Relaxed structures from a DFT study of the Al vacancy at the threading mixed (a+c) dislocation in AlN (P63mc)

They can include metastable forms and reference structures, such as a clean host or a free molecule. Learned potentials proposed many of the starting structures, and made any amorphous part.

The defect in the dipole's cell (Al335N336, charge +3), relaxed in r2SCAN:
671
Lattice="18.421 -18.8895 1.8583 18.7425 18.8895 -2.6399 0 0 9.9566" pbc="T T T"
N 21.335 8.977 -1.512
N 16.716 11.735 -1.478
N 22.904 11.652 -1.538
N 19.839 11.693 -1.428
N 15.296 14.493 -1.388
Al 27.524 7.237 -1.336
N 18.46 14.415 -1.265
N 21.552 14.374 -1.289
Al 25.956 9.855 -1.24
Al 13.512 9.931 -1.144
Al 26.123 4.588 -0.952
Al 15.132 7.198 -0.99
Al 24.464 7.207 -1.035
Al 22.89 9.869 -0.983
Al 24.465 12.517 -1.011
N 17.289 17.145 -1
N 20.372 17.096 -0.998
Al 18.283 7.209 -0.874
Al 21.393 7.198 -0.889
Al 16.669 9.913 -0.941
Al 19.801 9.89 -0.886
Al 15.146 12.643 -0.945
Al 16.862 4.512 -0.785
Al 23.077 4.517 -0.803
Al 18.304 12.594 -0.804
Al 21.408 12.566 -0.824
Al 34.447 0.994 -0.702
Al 31.329 1.34 -0.651
Al 27.895 2.011 -0.701
Al 19.991 4.515 -0.749
Al 18.702 1.817 -0.563
Al 21.788 1.815 -0.576
Al 24.862 1.842 -0.63
Al 16.943 15.321 -0.628
Al 20.057 15.279 -0.594
Al 29.602 -0.548 -0.542
Al 23.604 -0.888 -0.359
Al 26.677 -0.823 -0.365
Al 18.884 18.003 -0.306
N 31.77 4.808 -0.199
Al 25.469 -3.582 -0.091
Al 9.447 0.454 -0.082
Al 33.355 3.7 -0.104
N 30.408 -4.295 -0.004
Al 6.529 0.774 0.038
Al 3.466 0.864 0.039
N 7.078 4.403 -0.021
Al 28.658 -3.496 0.134
Al 27.197 -6.267 0.199
Al 13.193 -3.674 0.234
N 8.835 7.088 0.309
Al 5.399 3.534 0.372
N 10.363 4.256 0.5
N 29.458 4.594 0.495
N 27.518 7.221 0.546
N 10.415 9.905 0.469
Al 30.369 -6.15 0.558
N 8.726 -4.661 0.64
Al 8.599 3.423 0.585
N 25.932 9.869 0.646
Al 11.78 -6.359 0.716
Al 7.188 6.204 0.698
N 11.973 7.103 0.666
N 7.187 -7.281 0.81
N 30.796 4.369 0.796
N 13.533 9.933 0.774
N 32.625 -1.613 0.866
N 26.213 4.554 0.933
N 15.145 7.183 0.923
N 24.477 7.195 0.855
N 22.88 9.878 0.91
N 24.426 12.554 0.877
Al 10.274 -9.005 1.004
Al 10.286 -3.862 0.994
N 13.695 4.403 0.981
Al 29.12 6.462 0.957
N 18.299 7.201 1.031
N 21.408 7.192 1.008
N 16.681 9.917 0.968
N 19.802 9.898 1.014
N 15.163 12.663 0.966
Al 32.212 -3.443 1.063
N 16.885 4.489 1.124
N 23.122 4.502 1.092
Al 10.366 6.125 1.054
Al 27.505 9.013 1.079
N 18.294 12.615 1.099
N 21.384 12.591 1.073
Al 8.754 -6.411 1.215
N 5.822 -4.58 1.17
N 34.472 1.021 1.199
N 27.968 1.962 1.178
N 20.021 4.5 1.152
Al 11.949 8.964 1.207
N 29.566 -0.624 1.334
N 31.398 1.327 1.266
N 12.507 1.606 1.34
N 15.623 1.76 1.326
N 18.728 1.799 1.339
N 21.822 1.801 1.323
N 24.907 1.826 1.267
N 20.013 15.316 1.308
N 16.905 15.352 1.279
Al 13.574 6.254 1.431
Al 26.041 6.347 1.386
Al 24.433 8.98 1.403
Al 13.53 11.769 1.365
N 7.788 -1.976 1.503
N 20.547 -0.908 1.547
N 23.63 -0.899 1.541
N 26.689 -0.84 1.532
Al 27.764 3.73 1.526
Al 15.093 9.014 1.467
Al 22.917 11.647 1.549
N 4.714 -1.84 1.593
N 11.319 -1.335 1.631
N 14.363 -0.994 1.639
N 17.457 -0.917 1.577
Al 34.25 -0.82 1.558
Al 12.186 3.432 1.563
Al 16.74 6.31 1.609
Al 22.968 6.302 1.581
Al 18.24 9.007 1.59
Al 21.352 8.984 1.57
Al 16.702 11.718 1.592
N 18.835 18.048 1.593
N 22.289 -14.397 1.692
N 19.151 -14.343 1.691
Al 7.382 -3.76 1.727
N 22.364 -3.622 1.746
Al 31.332 -0.57 1.74
Al 15.35 3.58 1.732
Al 24.69 3.632 1.689
N 33.35 3.745 1.734
Al 19.87 6.307 1.653
Al 19.835 11.682 1.65
Al 15.263 14.443 1.674
N 16.041 -14.264 1.81
N 19.262 -3.613 1.759
N 25.497 -3.6 1.818
N 9.412 0.481 1.78
Al 29.547 1.208 1.836
Al 18.486 3.612 1.791
Al 21.597 3.609 1.779
Al 18.437 14.386 1.809
Al 21.535 14.352 1.793
Al 18.805 -17.979 1.91
N 20.915 -11.694 1.854
N 24.07 -11.748 1.925
N 17.819 -11.647 1.944
N 19.431 -8.994 1.947
N 22.55 -9.028 1.931
N 20.95 -6.321 1.877
N 24.076 -6.33 1.923
N 16.188 -3.629 1.865
N 6.547 0.812 1.931
N 3.491 0.893 1.938
Al 26.482 0.98 1.918
N 17.856 -6.303 1.957
Al 4.383 -3.651 1.973
N 28.675 -3.507 2.032
Al 14.146 0.834 2.019
Al 17.22 0.899 2.002
Al 20.306 0.905 1.992
Al 23.395 0.915 1.967
Al 33.022 1.939 1.973
N 16.355 -8.963 2.117
N 25.698 -9.041 2.062
N 27.226 -6.28 2.109
N 13.161 -3.752 2.101
Al 17.267 17.109 2.071
Al 20.344 17.067 2.077
Al 17.599 -15.255 2.232
Al 20.689 -15.301 2.183
N 14.777 -11.562 2.201
N 14.792 -6.327 2.183
Al 19.037 -1.802 2.217
Al 22.12 -1.805 2.198
Al 25.207 -1.775 2.215
Al 28.286 -1.682 2.212
Al 11.176 0.522 2.176
Al 15.966 -1.819 2.287
Al 9.49 -1.5 2.334
Al 6.326 -1.026 2.269
Al 3.223 -0.93 2.315
N 5.428 3.567 2.28
Al 19.358 -12.585 2.424
Al 22.459 -12.623 2.409
Al 20.83 -4.51 2.382
Al 23.948 -4.508 2.412
Al 12.913 -1.961 2.395
Al 20.983 -9.907 2.5
N 13.285 -8.943 2.456
Al 19.416 -7.199 2.519
Al 22.515 -7.218 2.496
N 30.417 -6.148 2.48
Al 17.758 -4.5 2.454
N 8.619 3.424 2.491
Al 31.894 4.648 2.451
Al 16.306 -12.526 2.595
Al 17.907 -9.875 2.601
Al 24.105 -9.939 2.554
Al 25.653 -7.21 2.609
N 11.724 -6.327 2.595
Al 27.121 -4.44 2.566
Al 8.177 1.573 2.629
Al 5.087 1.738 2.638
Al 2.002 1.795 2.629
N 7.218 6.216 2.608
N 11.755 -11.521 2.708
Al 16.362 -7.186 2.687
Al 14.735 -4.537 2.653
Al 27.251 -9.954 2.757
N 10.147 -3.65 2.767
N 29.054 6.318 2.828
N 8.859 8.923 2.816
Al 14.867 -9.812 2.872
N 10.218 -8.974 2.884
Al 28.808 -7.134 2.874
Al 13.315 -7.175 3.015
N 32.169 -3.44 2.952
Al 7.074 4.374 3.039
N 10.423 6.115 2.978
N 27.465 8.967 2.964
Al 13.339 -12.318 3.059
N 8.697 -6.351 3.094
Al 11.717 -4.537 3.103
Al 30.439 -4.319 3.074
N 11.983 8.952 3.123
Al 11.811 -9.781 3.297
N 13.599 6.237 3.342
N 26 6.308 3.27
N 24.404 8.959 3.292
N 13.554 11.783 3.282
N 27.714 3.722 3.375
Al 8.807 7.083 3.37
N 15.109 9.013 3.378
N 22.905 11.652 3.44
Al 10.274 -7.223 3.467
N 34.202 -0.775 3.454
N 12.152 3.448 3.457
N 16.735 6.296 3.515
N 22.938 6.276 3.475
N 18.239 9.007 3.493
N 21.338 8.977 3.466
Al 10.389 9.901 3.531
N 16.713 11.741 3.501
N 7.289 -3.665 3.603
N 31.274 -0.57 3.616
N 15.323 3.56 3.638
N 24.645 3.597 3.582
Al 10.437 4.302 3.582
N 19.85 6.29 3.553
Al 27.535 7.25 3.649
N 19.838 11.696 3.55
N 15.289 14.51 3.594
N 29.564 1.372 3.734
N 18.453 3.587 3.696
N 21.558 3.58 3.678
Al 11.963 7.122 3.726
Al 25.96 9.856 3.738
N 18.456 14.423 3.715
N 21.552 14.375 3.689
N 18.824 -17.95 3.811
Al 8.85 -4.617 3.755
N 26.471 0.97 3.82
N 33 1.998 3.84
Al 29.112 4.78 3.819
Al 13.512 9.933 3.834
Al 7.232 -7.259 3.904
N 4.324 -3.604 3.866
Al 32.629 -1.69 3.947
N 14.112 0.801 3.915
N 17.182 0.865 3.902
N 20.268 0.874 3.893
N 23.362 0.884 3.869
Al 24.471 7.207 3.944
Al 13.681 4.453 4.041
Al 26.137 4.582 4.019
Al 15.132 7.199 3.988
Al 16.669 9.916 4.038
Al 22.892 9.869 3.995
Al 24.467 12.517 3.967
Al 15.144 12.652 4.034
N 20.368 17.099 3.98
N 17.276 17.166 3.978
N 20.71 -15.274 4.086
N 17.612 -15.226 4.13
N 18.995 -1.835 4.117
N 22.085 -1.835 4.1
N 25.182 -1.802 4.118
N 28.256 -1.693 4.102
N 11.157 0.556 4.052
Al 18.284 7.21 4.104
Al 21.397 7.197 4.089
Al 19.802 9.892 4.092
N 15.919 -1.86 4.184
N 9.425 -1.378 4.234
N 6.277 -0.966 4.173
N 3.171 -0.883 4.216
Al 31.395 1.203 4.234
Al 16.864 4.512 4.193
Al 19.995 4.514 4.227
Al 23.087 4.515 4.171
Al 18.303 12.599 4.175
Al 21.409 12.566 4.154
N 19.353 -12.569 4.32
N 22.471 -12.602 4.312
Al 5.828 -4.602 4.265
N 17.71 -4.533 4.349
N 20.8 -4.532 4.283
N 23.936 -4.525 4.319
N 12.888 -2.017 4.274
Al 34.468 0.96 4.296
Al 27.933 2.025 4.262
N 31.533 4.491 4.34
N 20.975 -9.902 4.4
N 19.386 -7.211 4.416
N 22.506 -7.226 4.4
Al 29.579 -0.515 4.443
Al 12.515 1.674 4.408
Al 15.609 1.792 4.4
Al 18.703 1.817 4.415
Al 21.792 1.815 4.402
Al 24.873 1.846 4.351
Al 16.94 15.335 4.353
Al 20.057 15.281 4.386
Al 17.342 -17.047 4.523
N 16.278 -12.516 4.482
N 17.875 -9.875 4.494
N 24.116 -9.934 4.462
N 25.666 -7.219 4.522
N 14.667 -4.58 4.538
N 27.127 -4.459 4.481
N 8.133 1.658 4.531
N 1.955 1.837 4.529
N 5.05 1.783 4.539
N 16.308 -7.212 4.577
Al 7.735 -2.039 4.596
Al 20.522 -0.893 4.624
Al 23.602 -0.886 4.619
Al 26.669 -0.813 4.614
Al 4.677 -1.872 4.67
Al 11.3 -1.208 4.725
Al 14.355 -0.95 4.715
Al 17.441 -0.894 4.655
Al 33.275 3.685 4.67
Al 18.881 18.007 4.674
Al 19.207 -14.38 4.771
Al 22.314 -14.421 4.765
N 14.808 -9.855 4.762
N 28.843 -7.146 4.793
Al 19.247 -3.598 4.839
Al 22.34 -3.607 4.819
Al 16.183 -14.31 4.928
N 13.269 -12.438 4.908
Al 20.934 -11.704 4.932
N 13.247 -7.221 4.899
Al 25.468 -3.578 4.887
Al 9.447 0.456 4.893
Al 24.065 -11.754 4.993
Al 17.862 -11.662 5.026
Al 19.445 -8.992 5.029
Al 22.545 -9.024 5.005
Al 17.862 -6.292 5.043
Al 20.942 -6.309 4.954
Al 24.057 -6.316 4.996
N 11.623 -4.618 4.972
N 30.408 -4.29 4.97
Al 16.19 -3.603 4.952
Al 6.529 0.774 5.017
Al 3.467 0.863 5.018
N 7.077 4.403 4.957
Al 25.678 -9.038 5.129
Al 28.659 -3.494 5.107
N 11.754 -9.855 5.175
Al 16.384 -8.967 5.214
Al 27.197 -6.264 5.178
Al 13.193 -3.674 5.213
Al 14.853 -11.611 5.348
N 10.214 -7.265 5.346
Al 14.815 -6.308 5.281
N 8.835 7.088 5.288
Al 5.399 3.534 5.35
N 10.415 9.906 5.447
Al 30.369 -6.144 5.536
N 10.362 4.255 5.478
N 27.498 7.228 5.53
Al 13.333 -8.958 5.555
N 8.728 -4.648 5.621
Al 8.597 3.422 5.561
N 29.059 4.615 5.595
N 11.973 7.104 5.644
N 25.927 9.87 5.623
Al 11.778 -6.353 5.696
Al 7.187 6.204 5.676
Al 11.841 -11.573 5.818
N 7.191 -7.28 5.786
Al 30.586 3.56 5.828
N 24.459 7.2 5.831
N 13.532 9.935 5.752
N 32.619 -1.578 5.858
N 26.116 4.545 5.903
N 15.144 7.183 5.901
N 16.679 9.919 5.945
N 22.876 9.881 5.888
N 24.425 12.555 5.855
N 15.161 12.671 5.944
Al 10.275 -8.994 5.989
Al 10.289 -3.837 5.977
N 13.694 4.402 5.958
Al 10.365 6.125 6.032
Al 29.058 6.405 6.037
N 18.296 7.202 6.008
N 21.401 7.193 5.986
N 19.799 9.9 5.992
N 5.823 -4.579 6.147
Al 32.207 -3.425 6.055
N 31.303 1.527 6.111
N 16.881 4.489 6.101
N 20.011 4.5 6.129
N 23.093 4.501 6.067
Al 27.496 9.008 6.066
N 18.293 12.619 6.077
N 21.382 12.593 6.051
Al 8.754 -6.402 6.194
N 34.423 1.054 6.209
N 24.895 1.823 6.25
N 27.95 1.962 6.155
Al 11.948 8.965 6.184
N 29.56 -0.558 6.318
N 12.507 1.604 6.319
N 15.622 1.758 6.304
N 18.725 1.797 6.317
N 21.817 1.798 6.302
Al 13.53 11.771 6.343
N 20.012 15.319 6.287
N 16.904 15.364 6.258
N 17.288 -17.003 6.424
Al 13.573 6.253 6.409
Al 26.013 6.341 6.361
Al 15.092 9.015 6.445
Al 24.428 8.982 6.382
N 7.785 -1.969 6.48
N 20.545 -0.911 6.525
N 23.628 -0.904 6.52
N 26.685 -0.844 6.51
Al 12.186 3.431 6.541
Al 27.654 3.737 6.532
Al 21.349 8.985 6.548
Al 22.916 11.649 6.528
N 4.712 -1.839 6.572
N 11.311 -1.346 6.609
N 14.359 -0.998 6.618
N 17.454 -0.921 6.556
Al 34.243 -0.797 6.559
N 33.248 3.859 6.564
Al 16.737 6.31 6.587
Al 19.865 6.307 6.63
Al 22.956 6.302 6.558
Al 18.238 9.008 6.568
Al 16.7 11.721 6.569
Al 19.833 11.684 6.628
N 18.838 18.054 6.572
N 19.148 -14.351 6.671
N 22.288 -14.397 6.67
Al 7.379 -3.752 6.709
N 19.258 -3.618 6.738
N 22.362 -3.625 6.724
Al 31.318 -0.537 6.713
Al 15.348 3.579 6.71
Al 24.645 3.628 6.679
Al 15.262 14.452 6.655
N 16.067 -14.279 6.802
N 20.91 -11.696 6.833
N 16.184 -3.635 6.845
N 25.496 -3.601 6.796
N 9.413 0.484 6.757
Al 18.48 3.61 6.77
Al 21.58 3.607 6.758
Al 18.435 14.39 6.787
Al 21.534 14.353 6.772
Al 18.809 -17.984 6.886
N 17.801 -11.655 6.919
N 24.068 -11.748 6.903
N 19.423 -8.999 6.926
N 22.547 -9.03 6.909
N 17.847 -6.314 6.937
N 20.946 -6.324 6.855
N 24.075 -6.331 6.901
N 6.545 0.813 6.91
N 3.486 0.894 6.917
Al 23.387 0.908 6.947
Al 26.469 0.972 6.9
Al 29.506 1.258 6.935
Al 32.971 2.055 6.945
N 25.697 -9.04 7.04
Al 4.383 -3.65 6.952
N 28.677 -3.496 6.999
Al 14.145 0.832 6.999
Al 17.218 0.896 6.981
Al 20.302 0.902 6.971
N 16.331 -8.993 7.102
N 27.226 -6.276 7.087
N 13.157 -3.76 7.081
Al 17.271 17.118 7.056
Al 20.345 17.07 7.057
Al 17.598 -15.269 7.228
Al 20.689 -15.302 7.162
N 14.718 -11.653 7.227
N 14.785 -6.341 7.164
Al 19.035 -1.806 7.196
Al 22.118 -1.809 7.178
Al 25.205 -1.779 7.197
Al 28.288 -1.67 7.188
Al 6.323 -1.024 7.248
Al 11.178 0.521 7.154
Al 15.963 -1.824 7.266
Al 9.476 -1.475 7.306
Al 3.221 -0.929 7.294
N 5.426 3.567 7.258
Al 19.35 -12.589 7.399
Al 22.456 -12.623 7.387
N 13.27 -8.975 7.434
Al 17.754 -4.508 7.433
Al 20.828 -4.513 7.361
Al 23.948 -4.509 7.39
Al 12.909 -1.967 7.375
Al 20.979 -9.909 7.479
Al 24.103 -9.938 7.532
Al 19.412 -7.203 7.499
Al 22.513 -7.22 7.474
N 30.416 -6.143 7.459
Al 27.124 -4.435 7.543
N 8.617 3.424 7.468
Al 16.298 -12.552 7.59
Al 17.898 -9.885 7.582
Al 25.654 -7.209 7.587
N 11.725 -6.343 7.573
Al 14.731 -4.547 7.633
Al 8.176 1.575 7.607
Al 5.085 1.74 7.616
Al 1.996 1.797 7.608
N 30.502 3.637 7.623
N 7.217 6.216 7.586
N 11.719 -11.615 7.688
Al 27.25 -9.953 7.735
Al 16.352 -7.205 7.667
N 10.145 -3.67 7.754
Al 31.953 4.633 7.792
N 8.858 8.922 7.794
Al 14.834 -9.868 7.855
N 10.223 -8.998 7.866
Al 28.808 -7.132 7.852
N 32.164 -3.419 7.939
N 29.017 6.347 7.897
N 27.454 8.969 7.95
Al 13.245 -12.576 7.98
Al 13.31 -7.202 7.994
Al 7.073 4.374 8.017
N 10.423 6.115 7.956
N 8.699 -6.363 8.072
Al 11.717 -4.555 8.083
Al 30.439 -4.316 8.057
N 11.983 8.95 8.101
N 25.978 6.309 8.247
Al 11.807 -9.85 8.27
N 13.598 6.236 8.32
Al 8.806 7.082 8.348
N 24.398 8.961 8.272
N 13.555 11.779 8.26
Al 10.277 -7.242 8.444
N 34.214 -0.751 8.445
N 12.152 3.447 8.435
N 27.643 3.715 8.422
N 15.109 9.011 8.356
Al 29.248 4.585 8.528
N 16.734 6.295 8.493
N 19.847 6.29 8.532
N 22.929 6.277 8.455
N 18.239 9.006 8.471
Al 10.389 9.9 8.509
N 7.287 -3.667 8.58
N 31.326 -0.468 8.568
N 15.322 3.56 8.617
N 24.623 3.6 8.577
Al 10.439 4.303 8.562
Al 8.841 -4.629 8.734
N 18.45 3.587 8.675
N 21.55 3.58 8.66
Al 11.963 7.121 8.704
N 18.811 -17.945 8.789
N 4.323 -3.604 8.845
N 23.352 0.879 8.848
N 26.444 0.951 8.8
N 29.483 1.252 8.801
N 32.974 2.12 8.841
Al 7.23 -7.261 8.884
Al 32.629 -1.649 8.924
N 14.112 0.801 8.894
N 17.181 0.865 8.88
N 20.264 0.872 8.872
N 11.157 0.554 9.029
Al 13.681 4.452 9.02
N 20.703 -15.273 9.066
N 17.595 -15.225 9.123
N 18.995 -1.836 9.095
N 22.086 -1.837 9.079
N 25.183 -1.809 9.099
N 28.264 -1.72 9.077
Al 5.827 -4.602 9.243
N 15.92 -1.86 9.162
N 9.423 -1.377 9.208
N 6.278 -0.967 9.153
N 3.172 -0.882 9.194
N 19.351 -12.567 9.295
N 22.47 -12.602 9.29
N 17.711 -4.532 9.326
N 20.801 -4.533 9.261
N 23.936 -4.528 9.298
N 12.887 -2.018 9.253
N 20.975 -9.902 9.378
N 24.116 -9.935 9.44
N 19.387 -7.211 9.394
N 22.506 -7.226 9.378
Al 12.514 1.674 9.387
Al 15.609 1.792 9.379
Al 17.329 -17.042 9.509
N 16.286 -12.51 9.47
N 17.877 -9.875 9.473
N 25.665 -7.221 9.5
N 14.668 -4.58 9.516
N 27.129 -4.464 9.46
N 8.134 1.658 9.509
N 1.953 1.84 9.507
N 5.05 1.783 9.517
N 16.31 -7.211 9.554
Al 7.734 -2.044 9.572
Al 4.677 -1.871 9.649
Al 17.441 -0.894 9.632
Al 20.522 -0.894 9.602
Al 19.198 -14.375 9.75
Al 22.311 -14.421 9.743
N 14.803 -9.85 9.732
Al 11.3 -1.209 9.705
Al 14.355 -0.95 9.693
N 28.843 -7.148 9.77
Al 19.248 -3.598 9.816
Al 22.341 -3.608 9.798
Al 16.131 -14.308 9.86
N 13.245 -12.513 9.882
Al 20.933 -11.704 9.909
N 13.249 -7.224 9.876
Al 20.943 -6.309 9.932
Al 16.19 -3.603 9.929
Al 24.064 -11.755 9.971
Al 17.863 -11.66 10.01
Al 19.445 -8.991 10.007
Al 22.545 -9.024 9.983
Al 17.862 -6.291 10.019
Al 24.057 -6.318 9.974
N 11.629 -4.625 9.951
N 11.759 -9.869 10.147
Al 25.678 -9.039 10.107
Al 16.381 -8.968 10.184
Al 14.828 -11.612 10.272
N 10.217 -7.273 10.323
Al 14.816 -6.308 10.256
Al 13.33 -8.961 10.528
Al 11.825 -11.587 10.796
N 17.285 -16.99 11.403
